Relaxed structures from a DFT study of In on Rh's site at the top of the slip by 1/6[11-2] on (111) in Rh (Fm-3m)

They can include metastable forms and reference structures, such as a clean host or a free molecule. Learned potentials proposed many of the starting structures, and made any amorphous part.

A guest at one site (InRh119), relaxed in r2SCAN with the slip held:
120
Lattice="8.0634 -4.6554 0 0 9.3109 0 -0.5913 1.2104 22.0072" pbc="T T T"
Rh 5.377 -1.553 1.063
Rh 1.344 0.776 1.062
Rh 4.031 0.776 1.064
Rh 6.719 0.775 1.064
Rh -0.001 3.104 1.064
Rh 2.687 3.104 1.064
Rh 5.377 3.104 1.065
Rh 1.344 5.432 1.063
Rh 4.031 5.432 1.062
Rh 6.72 5.431 1.062
Rh -0.001 7.759 1.061
Rh 2.688 7.759 1.065
Rh 4.031 -0.777 3.252
Rh 6.717 -0.775 3.26
Rh 0 1.553 3.251
Rh 2.688 1.552 3.259
Rh 5.375 1.553 3.251
Rh 1.344 3.879 3.253
Rh 4.032 3.879 3.251
Rh 6.721 3.88 3.258
Rh 0 6.207 3.254
Rh 2.688 6.206 3.26
Rh 5.376 6.207 3.254
Rh 1.345 8.534 3.251
Rh 2.688 0 5.448
Rh 5.386 -0.004 5.434
Rh 1.344 2.328 5.449
Rh 4.033 2.328 5.448
Rh 6.718 2.323 5.449
Rh 2.689 4.667 5.434
Rh 5.371 4.656 5.449
Rh 4.033 6.989 5.45
Rh -0.014 9.303 5.427
Rh 6.722 -2.331 5.452
Rh 0.005 4.653 5.45
Rh 1.342 6.987 5.451
Rh 5.38 -1.551 7.64
Rh 1.323 0.764 7.599
Rh 4.049 0.764 7.616
Rh 6.722 0.773 7.64
Rh 0.006 3.102 7.649
Rh 2.686 3.126 7.614
Rh 5.369 3.1 7.647
Rh 1.347 5.434 7.639
Rh 4.032 5.434 7.638
Rh 6.718 5.428 7.638
Rh -0.004 7.758 7.638
Rh 2.689 7.766 7.649
Rh 4.045 -0.822 9.838
Rh 6.711 -0.773 9.832
Rh -0.041 1.558 9.824
Rh 5.421 1.556 9.835
Rh 1.311 3.914 9.835
Rh 4.059 3.918 9.834
Rh 6.724 3.882 9.828
Rh 0.002 6.208 9.829
Rh 2.687 6.199 9.83
Rh 5.377 6.209 9.829
Rh 1.329 8.495 9.827
In 2.691 1.554 9.879
Rh 4.784 -1.9 12.123
Rh 7.47 -1.888 12.117
Rh 0.757 0.437 12.104
Rh 6.128 0.437 12.12
Rh 4.774 2.757 12.12
Rh 7.47 2.762 12.113
Rh 0.748 5.092 12.123
Rh 3.442 5.089 12.118
Rh 6.128 5.088 12.113
Rh 2.099 7.414 12.117
Rh 3.469 0.399 12.18
Rh 2.081 2.804 12.178
Rh 7.474 -3.445 14.297
Rh 3.439 -1.129 14.326
Rh 6.126 -1.12 14.304
Rh 2.096 1.21 14.302
Rh 4.791 1.214 14.317
Rh 7.47 1.214 14.304
Rh 0.742 3.543 14.326
Rh 3.445 3.541 14.317
Rh 6.13 3.539 14.301
Rh 2.094 5.865 14.303
Rh 4.786 5.863 14.304
Rh 0.754 8.197 14.297
Rh 6.129 -2.671 16.493
Rh 2.094 -0.342 16.497
Rh 4.786 -0.342 16.499
Rh 7.472 -0.341 16.492
Rh 0.752 1.985 16.497
Rh 3.44 1.986 16.497
Rh 6.129 1.989 16.498
Rh 2.097 4.315 16.499
Rh 4.787 4.314 16.498
Rh 7.471 4.314 16.491
Rh 0.752 6.643 16.493
Rh 3.44 6.641 16.492
Rh 4.784 -1.894 18.686
Rh 7.471 -1.892 18.687
Rh 0.752 0.434 18.686
Rh 3.44 0.434 18.688
Rh 6.128 0.435 18.689
Rh 2.097 2.762 18.688
Rh 4.784 2.763 18.687
Rh 7.473 2.763 18.687
Rh 0.752 5.09 18.687
Rh 3.441 5.09 18.689
Rh 6.129 5.09 18.689
Rh 2.097 7.417 18.688
Rh 7.472 -3.445 20.879
Rh 3.441 -1.117 20.88
Rh 6.129 -1.117 20.879
Rh 2.096 1.211 20.878
Rh 4.784 1.211 20.882
Rh 7.472 1.211 20.879
Rh 0.754 3.539 20.878
Rh 3.44 3.536 20.879
Rh 6.128 3.538 20.879
Rh 2.096 5.866 20.879
Rh 4.784 5.866 20.88
Rh 0.753 8.193 20.88

A guest at one site (InRh119), relaxed in r2SCAN with the slip held:
120
Lattice="8.0634 -4.6554 0 0 9.3109 0 -0.5913 1.2104 22.0072" pbc="T T T"
Rh 5.374 -1.551 1.065
Rh 1.344 0.776 1.06
Rh 4.032 0.777 1.057
Rh 6.72 0.776 1.061
Rh 0 3.104 1.056
Rh 2.689 3.104 1.057
Rh 5.378 3.105 1.066
Rh 1.344 5.43 1.065
Rh 4.032 5.431 1.06
Rh 6.719 5.432 1.055
Rh 0 7.758 1.055
Rh 2.687 7.758 1.056
Rh 4.041 -0.781 3.238
Rh -0.001 1.552 3.25
Rh 1.345 3.891 3.237
Rh 6.709 3.873 3.236
Rh 1.344 8.535 3.249
Rh 6.725 -0.777 3.256
Rh 5.372 1.548 3.257
Rh 2.688 1.551 3.25
Rh 4.027 3.878 3.257
Rh -0.001 6.211 3.256
Rh 2.69 6.211 3.256
Rh 5.378 6.204 3.255
Rh 2.708 -0.012 5.415
Rh 5.379 -0.005 5.449
Rh 6.716 2.326 5.448
Rh 1.344 2.354 5.413
Rh 0.002 4.659 5.45
Rh 2.686 4.661 5.448
Rh 5.372 4.653 5.447
Rh -0.023 9.296 5.409
Rh 6.727 -2.331 5.458
Rh 4.025 2.323 5.459
Rh 1.345 6.99 5.458
Rh 4.036 6.983 5.451
Rh 5.375 -1.551 7.65
Rh 6.72 0.775 7.645
Rh 5.376 3.104 7.644
Rh 1.345 5.431 7.649
Rh 4.03 5.432 7.645
Rh 6.678 5.431 7.644
Rh -0.02 7.724 7.646
In 1.343 0.776 7.666
Rh 4.071 0.776 7.652
Rh -0.017 3.138 7.651
Rh 2.707 3.137 7.651
Rh 2.708 7.727 7.654
Rh 4.022 -0.768 9.836
Rh 6.714 -0.778 9.841
Rh 5.388 1.557 9.834
Rh 1.346 3.868 9.835
Rh 4.043 3.888 9.834
Rh 6.723 3.882 9.821
Rh -0.003 6.197 9.834
Rh 2.684 6.204 9.842
Rh 5.367 6.21 9.833
Rh -0.031 1.558 9.892
Rh 2.729 1.577 9.891
Rh 1.334 8.503 9.895
Rh 4.786 -1.891 12.117
Rh 7.468 -1.881 12.142
Rh 0.76 0.441 12.131
Rh 3.439 0.424 12.134
Rh 6.123 0.44 12.118
Rh 2.087 2.766 12.135
Rh 4.776 2.759 12.116
Rh 7.475 2.762 12.109
Rh 0.754 5.091 12.118
Rh 3.442 5.082 12.118
Rh 6.131 5.092 12.109
Rh 2.106 7.407 12.142
Rh 7.471 -3.447 14.306
Rh 3.442 -1.12 14.311
Rh 6.127 -1.115 14.303
Rh 2.097 1.21 14.309
Rh 4.785 1.211 14.304
Rh 7.472 1.212 14.298
Rh 0.751 3.541 14.31
Rh 3.442 3.539 14.304
Rh 6.129 3.539 14.297
Rh 2.098 5.865 14.304
Rh 4.786 5.865 14.298
Rh 0.75 8.192 14.305
Rh 6.127 -2.669 16.491
Rh 2.097 -0.342 16.493
Rh 4.784 -0.341 16.495
Rh 7.472 -0.339 16.491
Rh 0.753 1.986 16.493
Rh 3.442 1.988 16.491
Rh 6.129 1.987 16.489
Rh 2.096 4.313 16.493
Rh 4.785 4.314 16.491
Rh 7.47 4.313 16.49
Rh 0.752 6.641 16.493
Rh 3.441 6.64 16.492
Rh 4.785 -1.893 18.684
Rh 7.473 -1.893 18.682
Rh 0.752 0.435 18.682
Rh 3.44 0.435 18.686
Rh 6.128 0.435 18.686
Rh 2.096 2.761 18.683
Rh 4.784 2.762 18.685
Rh 7.472 2.762 18.684
Rh 0.753 5.091 18.684
Rh 3.441 5.09 18.686
Rh 6.128 5.09 18.683
Rh 2.097 7.417 18.685
Rh 7.472 -3.445 20.875
Rh 3.441 -1.118 20.876
Rh 6.127 -1.117 20.877
Rh 2.095 1.211 20.875
Rh 4.785 1.21 20.876
Rh 7.473 1.211 20.876
Rh 0.753 3.538 20.875
Rh 3.441 3.538 20.878
Rh 6.127 3.538 20.875
Rh 2.096 5.867 20.876
Rh 4.784 5.865 20.876
Rh 0.752 8.193 20.877

A guest at one site (InRh119), relaxed in r2SCAN with the slip held:
120
Lattice="8.0634 -4.6554 0 0 9.3109 0 -0.5913 1.2104 22.0072" pbc="T T T"
Rh 4.041 0.77 1.042
Rh 1.344 5.444 1.042
Rh 6.709 5.425 1.042
Rh 5.379 -1.556 1.061
Rh 1.344 0.775 1.053
Rh 6.725 0.775 1.062
Rh -0.001 3.104 1.053
Rh 2.688 3.104 1.054
Rh 5.373 3.099 1.061
Rh 4.026 5.43 1.061
Rh -0.002 7.764 1.061
Rh 2.69 7.764 1.062
Rh -0.024 1.537 3.212
Rh 2.711 1.538 3.214
Rh 1.344 3.909 3.212
Rh 4.038 -0.777 3.256
Rh 6.726 -0.78 3.261
Rh 5.379 1.547 3.256
Rh 4.026 3.876 3.262
Rh 6.714 3.879 3.255
Rh 0.001 6.213 3.255
Rh 2.687 6.212 3.256
Rh 5.372 6.203 3.254
Rh 1.344 8.541 3.262
Rh 6.679 -2.327 5.457
Rh 2.709 -0.035 5.458
Rh 5.376 0 5.458
In 1.342 2.326 5.454
Rh 4.072 2.328 5.459
Rh 6.72 2.328 5.458
Rh -0.021 4.691 5.455
Rh 2.708 4.69 5.458
Rh 5.375 4.655 5.457
Rh 1.344 6.984 5.458
Rh 4.032 6.982 5.458
Rh -0.02 9.276 5.457
Rh 4.025 0.779 7.649
Rh 1.343 5.425 7.649
Rh 6.725 5.435 7.648
Rh 5.371 -1.546 7.655
Rh 1.344 0.751 7.699
Rh 6.714 0.776 7.656
Rh -0.02 3.115 7.698
Rh 2.711 3.117 7.697
Rh 5.379 3.108 7.656
Rh 4.036 5.432 7.655
Rh 0.002 7.753 7.655
Rh 2.686 7.754 7.657
Rh 4.027 -0.775 9.836
Rh -0.007 1.548 9.85
Rh 2.689 1.55 9.847
Rh 5.374 1.557 9.84
Rh 1.342 3.881 9.848
Rh 6.724 3.88 9.836
Rh -0.003 6.203 9.837
Rh 2.692 6.203 9.839
Rh 5.378 6.21 9.835
Rh 6.713 -0.767 9.861
Rh 4.039 3.885 9.859
Rh 1.349 8.524 9.86
Rh 4.785 -1.894 12.116
Rh 7.473 -1.892 12.126
Rh 0.754 0.434 12.126
Rh 3.442 0.434 12.122
Rh 6.127 0.434 12.116
Rh 2.095 2.762 12.121
Rh 4.785 2.762 12.123
Rh 7.471 2.763 12.116
Rh 0.753 5.091 12.123
Rh 3.44 5.091 12.123
Rh 6.128 5.09 12.114
Rh 2.094 7.417 12.116
Rh 7.471 -3.446 14.3
Rh 3.44 -1.118 14.297
Rh 6.127 -1.117 14.301
Rh 2.098 1.21 14.301
Rh 4.784 1.211 14.302
Rh 7.471 1.21 14.297
Rh 0.753 3.538 14.301
Rh 3.441 3.539 14.3
Rh 6.129 3.538 14.299
Rh 2.097 5.865 14.3
Rh 4.784 5.866 14.3
Rh 0.753 8.193 14.302
Rh 6.128 -2.669 16.488
Rh 2.097 -0.342 16.489
Rh 4.785 -0.342 16.489
Rh 7.473 -0.341 16.487
Rh 0.752 1.987 16.487
Rh 3.44 1.987 16.49
Rh 6.129 1.986 16.488
Rh 2.096 4.313 16.488
Rh 4.784 4.314 16.489
Rh 7.472 4.314 16.489
Rh 0.752 6.642 16.489
Rh 3.44 6.642 16.488
Rh 4.784 -1.894 18.68
Rh 7.472 -1.894 18.679
Rh 0.753 0.434 18.682
Rh 3.441 0.434 18.681
Rh 6.128 0.435 18.681
Rh 2.096 2.762 18.679
Rh 4.785 2.762 18.681
Rh 7.472 2.763 18.681
Rh 0.753 5.09 18.68
Rh 3.441 5.09 18.682
Rh 6.127 5.09 18.68
Rh 2.096 7.419 18.68
Rh 7.472 -3.446 20.868
Rh 3.44 -1.118 20.873
Rh 6.128 -1.117 20.869
Rh 2.096 1.21 20.868
Rh 4.783 1.211 20.878
Rh 7.472 1.21 20.868
Rh 0.753 3.539 20.873
Rh 3.441 3.539 20.869
Rh 6.128 3.538 20.874
Rh 2.097 5.866 20.868
Rh 4.785 5.866 20.878
Rh 0.753 8.193 20.878

A guest at one site (InRh119), relaxed in r2SCAN with the slip held:
120
Lattice="8.0634 -4.6554 0 0 9.3109 0 -0.5913 1.2104 22.0072" pbc="T T T"
Rh 1.321 0.761 1.019
Rh 4.054 0.762 1.019
Rh 2.688 3.132 1.019
Rh 5.382 -1.552 1.06
Rh 6.724 0.771 1.06
Rh 0.007 3.1 1.066
Rh 5.369 3.1 1.067
Rh 1.346 5.437 1.059
Rh 4.03 5.436 1.059
Rh 6.715 5.427 1.06
Rh -0.006 7.758 1.059
Rh 2.688 7.766 1.067
Rh 4.052 -0.811 3.263
Rh 6.719 -0.776 3.262
Rh -0.042 1.551 3.26
In 2.688 1.553 3.262
Rh 5.418 1.552 3.263
Rh 1.322 3.915 3.261
Rh 4.053 3.915 3.262
Rh 6.72 3.879 3.262
Rh 0 6.207 3.262
Rh 2.687 6.207 3.262
Rh 5.375 6.207 3.262
Rh 1.323 8.499 3.261
Rh 6.717 -2.323 5.465
Rh 2.688 -0.029 5.506
Rh 5.369 0.004 5.458
Rh 1.322 2.341 5.505
Rh 4.054 2.34 5.507
Rh 6.723 2.332 5.465
Rh 2.688 4.649 5.457
Rh -0.006 4.657 5.464
Rh 5.381 4.656 5.465
Rh 1.346 6.979 5.465
Rh 4.031 6.977 5.465
Rh 0.006 9.315 5.457
Rh 5.37 -1.551 7.654
Rh 1.345 0.777 7.662
Rh 4.032 0.775 7.663
Rh 6.715 0.78 7.655
Rh -0.011 3.109 7.674
Rh 2.687 3.104 7.663
Rh 5.389 3.111 7.675
Rh 1.341 5.427 7.654
Rh 4.033 5.426 7.655
Rh 6.723 5.436 7.655
Rh 2.687 7.746 7.675
Rh 0.006 7.76 7.655
Rh 4.033 -0.777 9.844
Rh 6.72 -0.776 9.835
Rh -0.001 1.55 9.844
Rh 2.688 1.552 9.839
Rh 5.376 1.552 9.844
Rh 1.344 3.88 9.843
Rh 4.032 3.88 9.845
Rh 6.72 3.881 9.834
Rh 0.001 6.207 9.839
Rh 2.687 6.207 9.835
Rh 5.376 6.208 9.839
Rh 1.343 8.535 9.845
Rh 4.784 -1.894 12.117
Rh 7.472 -1.892 12.117
Rh 0.752 0.434 12.118
Rh 3.44 0.434 12.117
Rh 6.129 0.434 12.117
Rh 2.096 2.761 12.116
Rh 4.785 2.763 12.117
Rh 7.472 2.762 12.114
Rh 0.752 5.091 12.116
Rh 3.441 5.091 12.116
Rh 6.128 5.089 12.116
Rh 2.097 7.417 12.118
Rh 7.471 -3.445 14.297
Rh 3.44 -1.118 14.298
Rh 6.129 -1.117 14.297
Rh 2.096 1.211 14.295
Rh 4.784 1.21 14.298
Rh 7.472 1.211 14.298
Rh 0.754 3.538 14.295
Rh 3.439 3.538 14.295
Rh 6.128 3.538 14.297
Rh 2.097 5.866 14.296
Rh 4.785 5.866 14.298
Rh 0.753 8.193 14.297
Rh 6.128 -2.67 16.485
Rh 2.096 -0.342 16.486
Rh 4.785 -0.341 16.485
Rh 7.471 -0.341 16.486
Rh 0.753 1.986 16.484
Rh 3.44 1.986 16.483
Rh 6.129 1.986 16.485
Rh 2.097 4.314 16.484
Rh 4.785 4.314 16.486
Rh 7.471 4.314 16.484
Rh 0.753 6.643 16.485
Rh 3.44 6.643 16.484
Rh 4.784 -1.893 18.678
Rh 7.472 -1.893 18.673
Rh 0.752 0.433 18.673
Rh 3.44 0.433 18.673
Rh 6.128 0.435 18.683
Rh 2.096 2.763 18.677
Rh 4.785 2.763 18.673
Rh 7.472 2.762 18.678
Rh 0.752 5.09 18.673
Rh 3.441 5.09 18.673
Rh 6.129 5.091 18.682
Rh 2.097 7.418 18.682
Rh 7.461 -3.451 20.854
Rh 3.442 -1.112 20.874
Rh 6.131 -1.122 20.873
Rh 2.097 1.21 20.866
Rh 4.795 1.205 20.854
Rh 7.478 1.209 20.874
Rh 0.752 3.539 20.866
Rh 3.441 3.538 20.866
Rh 6.125 3.534 20.873
Rh 2.097 5.878 20.854
Rh 4.779 5.865 20.874
Rh 0.75 8.199 20.874

A guest at one site (InRh119), relaxed in r2SCAN with the slip held:
120
Lattice="8.0634 -4.6554 0 0 9.3109 0 -0.5913 1.2104 22.0072" pbc="T T T"
Rh 5.376 -1.551 1.067
In 1.344 0.775 1.067
Rh 4.073 0.776 1.067
Rh 6.72 0.776 1.066
Rh -0.021 3.139 1.066
Rh 2.708 3.139 1.067
Rh 5.376 3.104 1.067
Rh 1.344 5.432 1.066
Rh 4.031 5.431 1.067
Rh 6.678 5.432 1.066
Rh -0.021 7.724 1.067
Rh 2.709 7.723 1.068
Rh 4.025 -0.773 3.262
Rh 6.713 -0.775 3.268
Rh -0.022 1.565 3.31
Rh 2.712 1.567 3.31
Rh 5.38 1.556 3.269
Rh 1.343 3.873 3.261
Rh 4.037 3.88 3.269
Rh 6.726 3.883 3.262
Rh 0.002 6.202 3.268
Rh 2.686 6.201 3.269
Rh 5.372 6.212 3.268
Rh 1.344 8.508 3.31
Rh 6.709 -2.322 5.482
Rh 2.689 -0.001 5.471
Rh 5.372 0.004 5.464
Rh 1.344 2.328 5.471
Rh 4.042 2.334 5.483
Rh 6.725 2.328 5.464
Rh -0.002 4.651 5.463
Rh 2.69 4.65 5.464
Rh 5.379 4.66 5.463
Rh 1.344 6.971 5.482
Rh 4.026 6.984 5.463
Rh -0.001 9.311 5.471
Rh 5.376 -1.552 7.651
Rh 1.344 0.776 7.655
Rh 4.033 0.775 7.661
Rh 6.72 0.776 7.656
Rh 0 3.105 7.659
Rh 2.688 3.105 7.661
Rh 5.374 3.103 7.651
Rh 1.344 5.432 7.651
Rh 4.031 5.431 7.655
Rh 6.719 5.43 7.66
Rh -0.002 7.758 7.66
Rh 2.689 7.759 7.66
Rh 4.031 -0.778 9.836
Rh 6.718 -0.776 9.836
Rh 0.002 1.552 9.836
Rh 2.688 1.552 9.836
Rh 5.375 1.553 9.838
Rh 1.342 3.879 9.835
Rh 4.033 3.88 9.838
Rh 6.72 3.88 9.836
Rh 0.001 6.206 9.838
Rh 2.688 6.206 9.837
Rh 5.375 6.208 9.836
Rh 1.344 8.535 9.836
Rh 4.785 -1.893 12.113
Rh 7.472 -1.894 12.111
Rh 0.751 0.435 12.111
Rh 3.44 0.436 12.115
Rh 6.129 0.434 12.112
Rh 2.097 2.761 12.112
Rh 4.784 2.762 12.114
Rh 7.472 2.762 12.113
Rh 0.752 5.09 12.113
Rh 3.44 5.09 12.112
Rh 6.128 5.09 12.113
Rh 2.097 7.418 12.113
Rh 7.472 -3.445 14.292
Rh 3.441 -1.118 14.293
Rh 6.127 -1.117 14.294
Rh 2.096 1.211 14.292
Rh 4.785 1.21 14.294
Rh 7.473 1.211 14.293
Rh 0.753 3.538 14.292
Rh 3.442 3.539 14.295
Rh 6.127 3.538 14.292
Rh 2.096 5.867 14.292
Rh 4.783 5.865 14.293
Rh 0.753 8.192 14.294
Rh 6.128 -2.669 16.477
Rh 2.096 -0.342 16.478
Rh 4.784 -0.341 16.487
Rh 7.472 -0.341 16.477
Rh 0.752 1.987 16.482
Rh 3.441 1.987 16.478
Rh 6.128 1.986 16.483
Rh 2.097 4.314 16.478
Rh 4.785 4.314 16.487
Rh 7.472 4.313 16.477
Rh 0.753 6.641 16.486
Rh 3.44 6.642 16.482
Rh 4.788 -1.897 18.678
Rh 7.471 -1.893 18.671
Rh 0.753 0.434 18.67
Rh 3.451 0.429 18.659
Rh 6.134 0.434 18.679
Rh 2.097 2.762 18.671
Rh 4.781 2.758 18.679
Rh 7.47 2.767 18.678
Rh 0.753 5.103 18.659
Rh 3.435 5.089 18.678
Rh 6.117 5.084 18.659
Rh 2.099 7.423 18.679
Rh 7.449 -3.459 20.831
Rh 2.119 1.199 20.832
Rh 0.753 3.566 20.831
Rh 3.446 -1.119 20.872
Rh 6.135 -1.121 20.879
Rh 4.789 1.206 20.873
Rh 7.473 1.216 20.872
Rh 3.434 3.534 20.88
Rh 6.123 3.537 20.872
Rh 2.095 5.87 20.872
Rh 4.78 5.861 20.872
Rh 0.753 8.2 20.88
